Relaxed surfaces of Fe (Fm-3m)

Miller indices refer to the conventional cell with roughly a = 3.7 Å. A slab's termination, or an adsorbate's site, needn't be the most stable one. Unless it was free, the lattice is the bulk crystal's, which may come from another functional.

A (111) slab with CO2H added as an adsorbate (CFe28HO2, net moment 74.4 μB), relaxed in RPBE with the first 14 atoms held:
32
Lattice="-1.3001 6.7554 0 -6.5004 2.2518 0 0 0 20.509" pbc="T T F"
Fe 0 0 5.802
Fe -3.9 2.252 5.802
Fe -1.3 2.252 5.802
Fe -5.2 4.504 5.802
Fe -2.6 4.504 5.802
Fe -6.5 6.755 5.802
Fe -3.9 6.755 5.802
Fe -2.6 1.501 7.934
Fe -6.5 3.753 7.934
Fe -3.9 3.753 7.934
Fe -1.3 3.753 7.934
Fe -5.2 6.005 7.934
Fe -2.6 6.005 7.934
Fe -6.5 8.257 7.934
Fe -1.301 1.375 10.043
Fe -5.206 3.629 10.04
Fe -2.598 3.631 10.046
Fe -6.502 5.879 10.045
Fe -3.912 1.376 10.065
Fe -3.891 5.882 10.06
Fe -1.3 5.879 10.085
Fe -2.604 1.353 12.126
Fe -1.308 3.545 12.122
Fe -3.911 3.605 12.104
Fe -6.506 3.665 12.144
Fe -5.198 5.845 12.112
Fe -2.654 5.837 12.21
Fe -6.445 8.107 12.215
C -6.502 2.686 13.783
O -1.306 5.87 13.836
H -6.479 4.212 14.885
O -6.488 3.243 15.017

A (111) slab with CO2H added as an adsorbate (CFe28HO2, net moment 75 μB), relaxed in RPBE with the first 14 atoms held:
32
Lattice="-1.3001 6.7554 0 -6.5004 2.2518 0 0 0 20.509" pbc="T T F"
Fe 0 0 5.802
Fe -3.9 2.252 5.802
Fe -1.3 2.252 5.802
Fe -5.2 4.504 5.802
Fe -2.6 4.504 5.802
Fe -6.5 6.755 5.802
Fe -3.9 6.755 5.802
Fe -2.6 1.501 7.934
Fe -6.5 3.753 7.934
Fe -3.9 3.753 7.934
Fe -1.3 3.753 7.934
Fe -5.2 6.005 7.934
Fe -2.6 6.005 7.934
Fe -6.5 8.257 7.934
Fe -4.723 2.731 10.042
Fe -0.841 0.491 10.099
Fe -2.131 2.75 10.099
Fe -6.054 4.994 10.088
Fe -3.436 4.994 10.073
Fe -4.712 7.233 10.086
Fe -7.331 7.251 10.067
Fe -6.021 7.233 12.148
Fe -5.962 2.706 12.171
Fe -3.464 2.756 12.176
Fe -4.729 4.976 12.169
Fe -2.123 5.004 12.164
Fe -0.816 2.775 12.276
Fe -3.474 7.204 12.276
C -0.265 0.9 13.85
O -1.406 1.556 13.917
H -5.429 2.388 14.928
O -6.269 2.865 15.074

A (111) slab with CO2H added as an adsorbate (CFe28HO2, net moment 75.6 μB), relaxed in RPBE with the first 14 atoms held:
32
Lattice="-1.3001 6.7554 0 -6.5004 2.2518 0 0 0 20.509" pbc="T T F"
Fe 0 0 5.802
Fe -3.9 2.252 5.802
Fe -1.3 2.252 5.802
Fe -5.2 4.504 5.802
Fe -2.6 4.504 5.802
Fe -6.5 6.755 5.802
Fe -3.9 6.755 5.802
Fe -2.6 1.501 7.934
Fe -6.5 3.753 7.934
Fe -3.9 3.753 7.934
Fe -1.3 3.753 7.934
Fe -5.2 6.005 7.934
Fe -2.6 6.005 7.934
Fe -6.5 8.257 7.934
Fe -4.679 2.706 10.022
Fe -2.088 2.705 10.035
Fe -7.282 7.205 10.026
Fe -4.686 7.207 10.033
Fe -0.79 0.458 10.143
Fe -6.003 4.93 10.068
Fe -3.375 4.99 10.065
Fe -2.832 1.637 12.095
Fe -4.088 3.865 12.07
Fe -1.502 3.872 12.084
Fe -5.412 6.124 12.077
Fe -6.666 8.354 12.078
Fe -6.688 3.924 12.366
Fe -2.828 6.074 12.367
O -0.285 1.48 14.371
O -2.737 6.276 14.371
C -0.861 0.5 14.942
H -0.862 0.501 16.048
